Relaxed structures from a DFT study of these cases:
- N on O's site with added F near the interface of amorphous Al2O3 on amorphous InGaZnO4
- N on O's site near the interface of amorphous Al2O3 on amorphous InGaZnO4

They can include metastable forms and reference structures, such as a clean host or a free molecule. Learned potentials proposed many of the starting structures, and made any amorphous part.

A periodic cell (Al52FGa20In20NO157Zn20, charge -2), relaxed in r2SCAN:
271
Lattice="11 0 0 0 11 0 0 0 25.6374" pbc="T T T"
O 7.57 9.452 0.24
O 0.276 9.897 0.247
Ga 8.297 3.73 0.322
In 2.55 3.907 0.494
Zn 6.911 0.22 0.652
Zn 3.541 0.499 0.653
O 5.709 7.183 0.782
Ga 5.664 5.26 1.064
O 8.94 5.311 1.118
In 10.922 6.11 1.145
In 3.526 7.463 1.12
In 9.413 9.058 1.064
O 5.799 3.166 1.167
O 1.351 7.693 1.154
O 3.814 5.346 1.302
O 3.065 2.159 1.632
O 9.095 2.64 1.596
O 3.335 9.773 1.564
Zn 10.998 2.865 1.686
O 0.39 0.935 1.757
Zn 1.462 9.618 1.862
O 0.91 4.48 2.202
O 5.799 0.21 2.344
O 9.708 7.501 2.518
O 8.809 10.539 2.487
Ga 5.766 2.056 2.566
O 6.353 5.444 2.84
Zn 8.471 5.767 2.994
Ga 10.384 0.232 3.13
O 4.187 7.663 3.136
Ga 2.819 1.978 3.432
Zn 8.844 2.808 3.502
O 0.452 9.693 3.539
In 4.232 9.829 3.474
O 7.154 2.01 3.769
O 1.176 6.729 3.806
O 4.578 2.597 3.905
Zn 4.962 4.615 3.997
Ga 1.355 4.871 4.002
Ga 10.801 7.938 3.959
O 2.861 0.293 4.085
In 6.025 7.241 4.098
In 7.331 10.872 4.122
O 1.607 2.976 4.327
O 9.354 4.47 4.267
O 10.077 1.425 4.489
O 5.964 9.317 4.524
O 3.208 5.127 4.628
Zn 2.949 7.1 4.598
O 7.907 6.79 4.824
Zn 1.664 10.195 5.158
O 3.082 8.88 5.316
O 8.704 10.012 5.434
Ga 5.707 2.368 5.537
O 6.195 4.159 5.48
Zn 0.117 2.863 5.648
O 10.52 7.989 5.726
O 0.813 4.833 5.924
O 6.655 0.883 5.966
In 8.23 4.88 5.952
O 5.131 6.783 5.983
In 2.762 3.953 6.419
In 8.524 8.154 6.412
In 9.674 0.5 6.49
O 0.568 10.589 6.649
O 4.189 2.333 6.651
Zn 0.131 6.441 6.754
In 4.585 8.594 6.802
O 9.685 2.621 7.014
O 1.475 2.396 7.153
O 9.21 6.284 7.343
Zn 5.642 5.452 7.36
Zn 2.797 0.884 7.519
O 4.335 10.546 7.548
O 6.859 8.754 7.615
O 1.443 7.549 7.706
O 7.351 4.356 7.788
In 6.417 10.916 7.796
Ga 0.772 9.257 7.94
O 3.992 4.613 7.978
O 8.476 0.378 8.224
In 8.137 2.54 8.573
Ga 4.542 2.875 8.56
O 6.126 1.892 8.712
In 0.25 3.067 8.766
O 4.237 8.123 8.842
O 2.118 10.207 8.818
O 10.159 9.127 8.861
Zn 8.4 5.519 9.034
O 3.292 1.698 9.317
O 6.067 6.127 9.279
Zn 2.362 7.094 9.268
Ga 3.872 9.833 9.522
O 9.44 3.866 9.644
O 10.925 1.239 9.658
In 6.451 8.161 9.686
O 5.832 10.271 9.843
O 1.671 4.03 9.908
In 9.459 10.919 10.138
Zn 1.644 0.506 10.155
O 8.343 7.044 10.273
Ga 10.013 7.926 10.298
O 4.736 3.557 10.386
Ga 4.843 5.365 10.418
O 0.504 6.926 10.505
Zn 6.146 1.229 10.584
O 8.092 1.521 10.62
O 3.277 6.382 10.739
Ga 2.957 2.976 10.911
F 0.742 9.994 11.263
O 9.265 9.295 11.416
N 3.49 9.418 11.403
In 1.218 5.272 11.609
O 2.193 1.484 11.684
In 9.216 2.88 11.71
Ga 4.217 7.628 11.91
Zn 7.555 6.323 12.047
O 5.998 8.469 11.991
O 5.44 6.009 12.109
O 5.241 1.222 12.237
O 10.981 3.646 12.317
O 2.872 4.154 12.387
O 8.136 4.553 12.415
Zn 4.965 10.327 12.354
Ga 1.972 9.261 12.582
O 10.123 1.048 12.762
Ga 0.947 1.321 12.961
Ga 9.683 8.966 13.179
Zn 4.351 4.788 13.332
O 0.445 8.305 13.323
O 3.164 7.736 13.425
O 8.303 7.666 13.426
Ga 5.952 2.025 13.676
O 0.673 5.601 13.673
O 1.661 10.721 13.741
O 7.804 2.188 13.79
Ga 6.674 8.449 13.777
O 5.878 3.824 13.999
O 6.286 10.224 14.047
Al 0.099 3.992 14.103
Al 7.754 4.053 14.063
O 0.949 2.441 14.389
Al 0.668 7.058 14.574
O 9.539 9.959 14.706
In 9.369 1.096 14.782
O 9.455 3.83 14.855
O 7.447 5.559 15.061
O 4.093 5.726 15.181
Al 3.61 7.544 15.171
O 5.71 7.622 15.213
O 5.343 1.464 15.385
Al 1.919 10.461 15.442
O 3.291 9.345 15.479
O 10.262 7.279 15.614
Al 6.282 10.977 15.637
O 1.993 6.842 15.677
O 3.074 3.416 15.832
Al 5.78 5.737 15.785
Al 2.449 5.096 16.047
Al 8.681 6.525 15.959
Al 1.437 2.503 16.117
O 0.691 4.271 16.078
O 7.886 0.393 16.224
Al 9.876 8.989 16.2
O 2.246 0.926 16.325
O 0.58 9.672 16.343
Al 4.609 2.784 16.405
O 8.191 8.232 16.369
O 10.533 1.896 16.535
Al 9.822 3.619 16.678
O 5.71 4.155 16.752
O 5.657 9.805 16.775
Al 6.511 8.213 16.967
Al 4.003 9.382 17.094
O 8.065 2.905 17.24
O 8.96 5.218 17.174
O 4.044 7.644 17.265
O 6.622 6.386 17.381
Al 7.265 4.45 17.58
Al 7.918 1.246 17.763
O 2.535 5.284 17.826
O 4.297 1.982 17.935
O 2.856 10.217 18.008
O 1.566 2.594 18.06
Al 1.098 9.636 18.065
Al 2.673 1.062 18.192
Al 2.826 6.945 18.359
O 10.174 9.128 18.426
O 10.333 3.547 18.498
O 1.397 7.974 18.524
O 6.489 0.63 18.603
Al 10.879 1.809 18.625
Al 1.189 4.342 18.625
O 6.795 8.532 18.711
O 0.85 0.227 18.831
O 9.294 0.837 18.788
O 0.138 5.77 18.895
Al 9.463 5.087 19.193
Al 7.222 6.829 19.16
Al 10.729 7.468 19.229
O 7.487 4.8 19.316
O 8.97 6.881 19.33
Al 5.125 1.595 19.488
Al 6.346 10.07 19.623
Al 9.426 10.277 19.623
O 4.689 9.352 19.887
O 3.363 0.99 19.952
O 3.467 6.766 19.985
O 1.898 4.246 20.336
O 0.434 1.927 20.442
O 5.964 6.434 20.36
O 5.993 2.888 20.459
O 7.922 10.066 20.483
Al 0.94 0.201 20.712
Al 6.171 4.686 20.796
O 5.653 0.444 20.87
O 9.759 4.742 20.927
Al 4.89 7.825 20.857
O 2.071 9.782 20.867
Al 3.766 10.506 20.907
O 0.122 7.528 20.969
Al 2.941 5.502 21.073
O 10.403 10.363 21.057
Al 1.29 3.01 21.467
O 4.373 4.624 21.679
Al 6.601 1.708 21.819
Al 0.02 5.83 21.779
Al 1.682 8.18 21.786
O 6.208 8.579 21.883
O 3.558 8.154 22.096
O 1.766 6.251 22.159
Al 7.566 9.587 22.154
O 8.273 2.354 22.253
O 7.201 4.878 22.321
Al 8.897 4.209 22.398
O 0.976 0.467 22.525
O 2.677 2.465 22.509
O 0.368 3.931 22.63
O 3.886 10.93 22.735
Al 4.132 3.385 22.923
Al 10.593 10.226 22.863
O 7.004 0.106 23.037
O 9.063 9.078 23.001
O 5.618 2.44 23.129
O 9.765 5.961 23.072
Al 2.466 0.837 23.282
O 0.766 8.86 23.282
Al 6.586 5.753 23.745
Al 4.143 7.884 23.702
Al 5.355 10.774 23.736
O 5.019 6.409 23.784
Al 9.25 7.466 23.778
Al 8.677 1.692 23.87
O 9.991 0.523 24.191
O 9.3 3.537 24.227
Al 0.091 3.891 24.334
O 7.584 7.136 24.285
O 5.283 9.125 24.402
O 4.037 3.454 24.69
O 2.796 7.995 24.805
O 2.136 0.513 24.944
Al 5.697 2.624 25.018
Al 1.031 8.379 25.023
O 6.687 4.574 25.119
O 5.185 0.796 25.207
O 7.491 1.931 25.188
O 0.977 5.117 25.207
O 10.262 7.649 25.225
Al 6.523 8.189 25.261
O 0.588 2.554 25.369
Al 0.435 0.723 25.514

A periodic cell (Al52FGa20In20NO157Zn20, charge -2), relaxed in r2SCAN:
271
Lattice="11 0 0 0 11 0 0 0 25.6374" pbc="T T T"
Ga 8.302 3.752 0.318
O 7.604 9.488 0.263
O 0.299 9.911 0.263
In 2.586 3.941 0.501
Zn 6.879 0.248 0.582
Zn 3.643 0.501 0.676
O 5.74 7.184 0.73
Ga 5.711 5.291 1.114
O 8.975 5.329 1.101
In 3.587 7.494 1.109
In 9.433 9.078 1.124
O 5.893 3.228 1.188
In 10.957 6.124 1.177
O 1.388 7.697 1.16
O 3.851 5.375 1.337
O 3.378 9.733 1.542
O 3.111 2.191 1.597
O 9.086 2.648 1.589
Zn 10.987 2.863 1.657
O 0.445 0.952 1.753
Zn 1.514 9.626 1.853
O 5.632 0.308 2.118
O 0.929 4.446 2.192
Ga 5.831 2.065 2.562
O 9.719 7.504 2.584
O 8.893 10.497 2.622
O 6.413 5.534 2.904
Zn 8.471 5.788 2.971
Ga 10.468 0.273 3.149
O 4.349 7.689 3.13
Ga 2.908 1.981 3.39
In 4.43 9.87 3.385
Zn 8.848 2.798 3.503
O 0.503 9.691 3.536
O 7.177 1.914 3.81
O 1.158 6.674 3.758
O 4.642 2.636 3.889
O 3.007 0.286 4.022
Zn 5.026 4.658 4.032
Ga 1.371 4.806 3.979
Ga 10.849 7.94 4.004
O 9.291 4.494 4.235
O 1.687 2.912 4.337
In 6.11 7.333 4.307
O 6.22 9.414 4.322
Zn 2.97 7.084 4.382
In 7.655 10.908 4.41
O 10.076 1.467 4.456
O 3.225 5.122 4.592
O 7.992 6.881 5.031
Zn 1.767 10.197 5.017
O 3.093 8.818 5.208
Ga 5.707 2.316 5.539
O 6.199 4.118 5.538
Zn 0.1 2.717 5.632
O 0.79 4.72 5.839
O 10.762 8.028 5.817
O 8.96 10.092 5.804
In 8.257 4.932 5.955
O 6.657 0.86 6.08
O 5.118 6.757 6.1
In 2.762 3.874 6.332
O 4.126 2.193 6.576
Zn 0.301 6.336 6.71
In 8.755 8.165 6.686
O 0.968 10.621 6.716
In 4.002 8.248 7.005
In 9.952 0.347 7.134
O 1.462 2.381 7.147
O 9.709 2.48 7.119
Zn 2.776 0.755 7.268
Zn 5.633 5.322 7.397
O 9.431 6.167 7.37
O 1.827 7.385 7.535
O 4.21 10.304 7.548
O 7.008 8.7 7.743
Ga 0.87 9 7.66
O 7.421 4.367 7.793
In 6.35 10.754 7.811
O 3.958 4.434 7.96
O 10.161 8.867 8.43
O 8.359 0.32 8.515
In 8.021 2.493 8.55
Ga 4.354 2.67 8.563
O 6.01 1.844 8.694
In 0.228 2.973 8.759
Zn 8.525 5.457 9.018
O 4.292 8.086 9.074
O 1.973 9.549 9.104
O 3.251 1.233 9.175
O 10.886 0.93 9.272
O 5.949 5.981 9.312
Zn 2.174 7.467 9.512
O 9.443 3.783 9.646
In 6.394 8.06 9.646
Ga 3.882 9.899 9.559
O 5.787 10.278 9.889
Zn 1.602 0.298 9.977
O 1.599 3.915 9.963
Ga 9.92 7.962 10.064
O 8.304 7 10.186
Ga 4.617 5.281 10.342
O 4.47 3.43 10.381
O 0.393 6.952 10.408
In 9.367 0.189 10.515
Zn 6.018 1.205 10.57
O 7.916 1.722 10.708
O 3.078 6.34 10.783
Ga 2.803 2.963 11.094
O 9.255 9.278 11.262
F 0.682 10.078 11.392
O 2.029 1.395 11.541
N 3.502 9.415 11.473
In 1.149 5.307 11.566
In 9.089 3.091 11.703
Ga 4.176 7.573 11.909
O 5.266 5.905 12.044
Zn 7.37 6.407 11.976
O 6.022 8.299 11.989
O 5.16 1.239 12.27
O 10.929 3.635 12.297
Zn 4.906 10.337 12.441
O 10.024 1.018 12.515
O 2.722 4.11 12.54
O 8.059 4.705 12.457
Ga 1.98 9.261 12.623
Ga 0.851 1.219 12.882
Ga 9.681 8.928 13.04
O 0.434 8.298 13.29
Zn 4.279 4.775 13.362
O 3.136 7.712 13.441
O 8.298 7.702 13.385
O 0.554 5.615 13.601
Ga 5.936 2.052 13.665
O 7.796 2.239 13.75
Ga 6.665 8.446 13.781
O 1.622 10.723 13.764
O 5.846 3.843 14.016
O 6.251 10.226 14.024
Al 0.06 3.985 14.082
Al 7.705 4.118 14.081
O 0.735 2.306 14.353
Al 0.629 7.04 14.533
O 9.537 10.023 14.528
In 9.362 1.162 14.73
O 9.406 3.841 14.847
O 7.41 5.604 15.077
O 4.069 5.733 15.201
Al 3.56 7.542 15.187
O 5.693 7.643 15.218
O 5.349 1.486 15.381
O 3.225 9.341 15.484
Al 1.861 10.465 15.47
O 1.939 6.813 15.645
O 10.216 7.305 15.551
Al 6.269 10.991 15.625
O 3.042 3.395 15.777
Al 5.751 5.777 15.813
O 0.68 4.254 15.956
Al 2.422 5.079 16.025
Al 8.649 6.556 15.976
Al 9.83 9.036 15.998
Al 1.378 2.49 16.081
O 7.894 0.395 16.185
O 2.203 0.939 16.317
O 8.179 8.302 16.326
Al 4.587 2.802 16.396
O 0.477 9.714 16.355
O 10.488 1.915 16.541
Al 9.772 3.626 16.675
O 5.68 4.188 16.771
O 5.616 9.823 16.753
Al 6.504 8.257 16.963
Al 3.962 9.388 17.096
O 8.035 2.918 17.224
O 8.947 5.237 17.162
O 4.007 7.642 17.238
O 6.636 6.432 17.377
Al 7.249 4.466 17.59
Al 7.917 1.248 17.743
O 2.5 5.279 17.799
O 4.268 1.994 17.92
O 1.537 2.625 18.036
O 2.798 10.224 17.986
Al 1.02 9.648 18.099
Al 2.635 1.075 18.19
Al 2.798 6.942 18.346
O 10.313 3.576 18.488
O 1.384 7.974 18.494
O 6.479 0.642 18.571
Al 10.863 1.84 18.641
O 10.221 9.163 18.592
Al 1.185 4.353 18.661
O 6.797 8.57 18.7
O 0.843 0.275 18.84
O 9.28 0.87 18.797
O 0.139 5.784 18.923
Al 9.459 5.109 19.215
Al 7.225 6.868 19.162
O 7.49 4.825 19.314
O 8.97 6.899 19.326
Al 10.728 7.493 19.265
Al 5.116 1.615 19.473
Al 6.341 10.101 19.633
Al 9.43 10.329 19.677
O 3.349 1.002 19.94
O 4.675 9.377 19.859
O 3.465 6.781 19.964
O 1.923 4.261 20.342
O 5.963 6.465 20.347
O 5.996 2.914 20.428
O 0.441 1.975 20.452
O 7.916 10.095 20.488
Al 0.938 0.245 20.733
O 5.658 0.476 20.848
Al 6.167 4.713 20.794
Al 4.886 7.854 20.843
O 9.767 4.76 20.945
O 2.041 9.798 20.854
Al 3.739 10.511 20.892
O 0.124 7.538 21
Al 2.953 5.531 21.073
O 10.384 10.457 21.115
Al 1.321 3.032 21.488
O 4.386 4.65 21.659
Al 6.612 1.74 21.801
Al 0.039 5.837 21.809
Al 1.678 8.204 21.8
O 6.203 8.625 21.854
O 3.56 8.196 22.08
O 8.287 2.382 22.241
O 1.79 6.28 22.165
Al 7.579 9.606 22.156
O 7.207 4.916 22.309
Al 8.889 4.234 22.405
O 1.013 0.506 22.543
O 2.711 2.494 22.523
O 0.418 3.982 22.639
O 3.891 10.942 22.705
Al 4.157 3.432 22.925
Al 10.605 10.265 22.896
O 7.015 0.133 23.013
O 9.073 9.1 23.011
O 5.649 2.506 23.101
O 9.782 5.982 23.094
Al 2.504 0.866 23.304
O 0.772 8.887 23.299
Al 6.595 5.789 23.74
O 5.024 6.432 23.722
Al 4.159 7.912 23.686
Al 5.365 10.795 23.692
Al 9.274 7.494 23.797
Al 8.706 1.724 23.86
O 10.012 0.545 24.198
O 9.324 3.556 24.213
Al 0.114 3.917 24.339
O 7.596 7.174 24.27
O 5.311 9.154 24.39
O 4.077 3.515 24.692
O 2.816 8.009 24.794
O 2.19 0.522 24.966
Al 5.733 2.683 25
Al 1.051 8.392 25.037
O 5.191 0.858 25.115
O 6.711 4.605 25.102
O 7.508 1.96 25.164
O 1.001 5.136 25.223
O 10.273 7.673 25.258
Al 6.56 8.231 25.26
O 0.605 2.564 25.353
Al 0.487 0.735 25.519

A periodic cell (Al52FGa20In20NO157Zn20, charge -1, net moment 1 μB), relaxed in r2SCAN:
271
Lattice="11 0 0 0 11 0 0 0 25.6374" pbc="T T T"
Ga 8.289 3.711 0.295
O 7.591 9.461 0.281
O 0.273 9.896 0.263
In 2.56 3.91 0.505
Zn 6.865 0.219 0.603
Zn 3.575 0.489 0.641
O 5.732 7.174 0.765
Ga 5.685 5.257 1.068
O 8.976 5.293 1.051
In 10.951 6.107 1.107
In 3.556 7.472 1.119
In 9.426 9.063 1.117
O 5.856 3.166 1.191
O 1.377 7.693 1.154
O 3.835 5.347 1.342
O 3.36 9.754 1.544
O 3.087 2.155 1.605
O 9.037 2.618 1.594
Zn 10.945 2.841 1.678
O 0.386 0.922 1.752
Zn 1.495 9.629 1.849
O 5.728 0.231 2.235
O 0.887 4.444 2.183
O 9.76 7.464 2.518
Ga 5.806 2.025 2.576
O 8.852 10.412 2.709
O 6.411 5.462 2.842
Zn 8.515 5.754 2.907
O 4.32 7.714 3.121
Ga 10.437 0.228 3.168
Ga 2.875 1.953 3.395
In 4.375 9.883 3.394
Zn 8.808 2.785 3.497
O 0.525 9.684 3.554
O 1.257 6.703 3.772
O 7.123 1.934 3.885
O 4.614 2.613 3.898
Ga 10.886 7.906 3.934
Zn 4.982 4.641 3.972
Ga 1.355 4.836 3.954
O 2.964 0.283 4.085
In 6.158 7.292 4.052
O 9.265 4.483 4.219
O 1.683 2.934 4.323
O 10.05 1.488 4.401
In 7.609 10.915 4.485
O 3.216 5.122 4.596
Zn 3.038 7.091 4.557
O 6.072 9.404 4.604
O 8.021 6.933 4.85
Zn 1.751 10.136 5.102
O 3.191 8.861 5.277
Ga 5.76 2.349 5.511
O 6.169 4.17 5.501
Zn 0.051 2.676 5.593
O 10.7 7.974 5.72
O 0.716 4.691 5.812
In 8.187 5.009 5.876
O 5.236 6.755 5.908
O 8.983 10.176 5.853
O 6.671 0.91 6.174
In 2.703 3.846 6.251
In 8.752 8.216 6.529
O 4.197 2.337 6.622
In 4.839 8.693 6.562
Zn 0.167 6.308 6.663
O 1.007 10.486 6.831
O 1.461 2.321 7.074
O 9.765 2.367 7.159
In 10.042 0.218 7.328
Zn 5.62 5.349 7.266
O 9.272 6.269 7.316
Zn 2.744 0.795 7.395
O 6.913 8.804 7.523
O 1.613 7.193 7.614
O 4.296 10.51 7.615
O 7.423 4.362 7.731
O 3.833 4.668 7.902
Ga 0.999 8.886 7.904
In 6.405 10.949 8.011
In 8.105 2.538 8.516
Ga 4.402 2.846 8.473
O 10.209 8.93 8.497
O 4.37 7.95 8.56
O 8.39 0.329 8.659
In 0.278 2.988 8.713
Zn 2.987 6.465 8.693
O 6.042 1.957 8.766
Zn 8.508 5.508 8.985
O 2.099 9.768 9.11
O 3.138 1.696 9.229
O 6.014 5.922 9.276
Ga 3.909 9.583 9.347
O 10.913 0.987 9.38
In 6.441 7.973 9.416
O 9.497 3.876 9.579
O 1.619 4.046 9.861
O 5.762 9.988 9.88
Zn 1.657 0.366 10.067
Ga 9.924 8.019 10.135
O 8.247 7.079 10.182
O 4.654 3.489 10.364
Ga 4.861 5.292 10.547
In 9.372 0.273 10.649
O 3.289 6.351 10.626
O 0.216 6.891 10.573
O 7.952 1.891 10.738
Zn 6.014 2.015 10.74
Ga 2.813 2.971 10.879
N 3.404 9.338 11.321
O 9.232 9.338 11.327
F 0.712 10.043 11.381
In 1.196 5.378 11.541
O 2.076 1.456 11.586
In 9.206 3.227 11.646
Ga 4.122 7.533 11.931
Zn 5.168 10.368 11.876
Zn 7.491 6.455 12.057
O 5.231 1.201 12.25
O 5.403 6.027 12.167
O 5.724 8.562 12.217
O 0.015 3.695 12.295
O 2.856 4.191 12.311
O 8.027 4.684 12.453
O 10.071 1.067 12.57
Ga 1.924 9.236 12.647
Ga 0.903 1.267 12.928
Ga 9.634 8.937 13.1
O 0.385 8.298 13.324
Zn 4.275 4.685 13.427
O 3.065 7.756 13.426
O 8.167 7.778 13.369
O 0.72 5.605 13.65
Ga 5.972 1.881 13.766
O 1.646 10.724 13.761
O 7.806 2.204 13.855
O 5.832 3.722 13.942
Ga 6.582 8.598 13.896
Al 0.089 4.019 14.099
Al 7.678 4.073 14.085
O 6.46 10.385 14.165
O 0.837 2.389 14.352
Al 0.627 7.047 14.565
O 9.539 10.004 14.597
In 9.337 1.113 14.791
O 9.42 3.912 14.824
O 7.361 5.588 15.065
O 4.059 5.751 15.165
Al 3.553 7.566 15.198
O 5.652 7.679 15.27
O 5.364 1.48 15.497
O 10.185 7.292 15.544
O 3.25 9.351 15.497
Al 1.883 10.47 15.478
O 1.94 6.853 15.686
Al 6.326 0.014 15.785
O 3.042 3.426 15.786
Al 5.726 5.813 15.841
O 0.666 4.275 16.008
Al 2.399 5.104 16.04
Al 8.618 6.539 15.967
Al 1.38 2.506 16.097
Al 9.825 9.024 16.087
O 7.959 0.367 16.327
O 2.205 0.952 16.321
O 8.157 8.279 16.34
O 0.504 9.698 16.349
Al 4.571 2.818 16.436
O 10.486 1.93 16.499
Al 9.775 3.645 16.662
O 5.662 4.208 16.765
O 5.617 9.818 16.835
Al 6.501 8.253 17.015
Al 3.962 9.38 17.127
O 8.025 2.932 17.226
O 8.927 5.241 17.164
O 3.995 7.636 17.264
O 6.618 6.429 17.398
Al 7.233 4.475 17.592
Al 7.923 1.29 17.824
O 2.499 5.283 17.813
O 4.24 2.023 17.96
O 1.523 2.622 18.047
O 2.79 10.231 17.99
Al 1.023 9.649 18.091
Al 2.624 1.077 18.203
Al 2.781 6.944 18.367
O 10.302 3.573 18.484
O 1.368 7.983 18.518
O 10.179 9.16 18.524
O 6.463 0.663 18.602
Al 10.864 1.85 18.68
Al 1.175 4.357 18.658
O 6.801 8.555 18.746
O 0.828 0.266 18.841
O 9.289 0.902 18.854
O 0.126 5.784 18.912
Al 9.45 5.103 19.215
Al 7.219 6.851 19.194
O 7.473 4.821 19.322
O 8.962 6.891 19.344
Al 10.712 7.489 19.263
Al 5.089 1.616 19.499
Al 6.328 10.097 19.654
Al 9.423 10.323 19.665
O 4.66 9.372 19.859
O 3.327 0.993 19.959
O 3.452 6.776 19.98
O 1.908 4.259 20.345
O 5.976 2.907 20.45
O 5.949 6.453 20.373
O 0.439 1.962 20.462
O 7.912 10.117 20.495
Al 0.936 0.227 20.732
Al 6.15 4.702 20.809
Al 4.873 7.849 20.845
O 5.633 0.464 20.871
O 9.757 4.745 20.94
O 2.042 9.785 20.862
Al 3.734 10.503 20.907
O 0.112 7.528 20.997
Al 2.941 5.522 21.086
O 10.392 10.41 21.095
Al 1.312 3.027 21.49
O 4.371 4.641 21.684
Al 6.594 1.731 21.808
Al 0.024 5.827 21.807
Al 1.671 8.19 21.799
O 6.194 8.635 21.847
O 3.556 8.179 22.09
O 8.268 2.363 22.233
O 1.773 6.269 22.173
Al 7.575 9.604 22.157
O 7.196 4.892 22.32
Al 8.883 4.211 22.402
O 0.989 0.491 22.538
O 2.692 2.48 22.53
O 0.393 3.961 22.637
O 3.878 10.928 22.727
Al 4.139 3.412 22.939
Al 10.597 10.242 22.884
O 7.018 0.127 23.035
O 9.064 9.082 23.007
O 5.623 2.468 23.12
O 9.765 5.961 23.091
Al 2.478 0.849 23.298
O 0.769 8.877 23.295
Al 6.587 5.768 23.746
Al 4.152 7.901 23.696
Al 5.359 10.78 23.704
Al 8.664 1.675 23.843
O 5.021 6.423 23.763
Al 9.26 7.474 23.788
O 9.989 0.52 24.193
O 9.302 3.526 24.207
Al 0.092 3.889 24.335
O 7.588 7.151 24.28
O 5.31 9.137 24.395
O 4.056 3.48 24.707
O 2.811 8.008 24.804
O 2.14 0.51 24.955
Al 5.707 2.639 25.015
Al 1.043 8.389 25.029
O 6.683 4.576 25.111
O 5.178 0.815 25.158
O 7.487 1.931 25.164
O 1.008 5.108 25.195
O 10.272 7.659 25.237
Al 6.546 8.205 25.267
O 0.571 2.551 25.374
Al 0.439 0.722 25.516
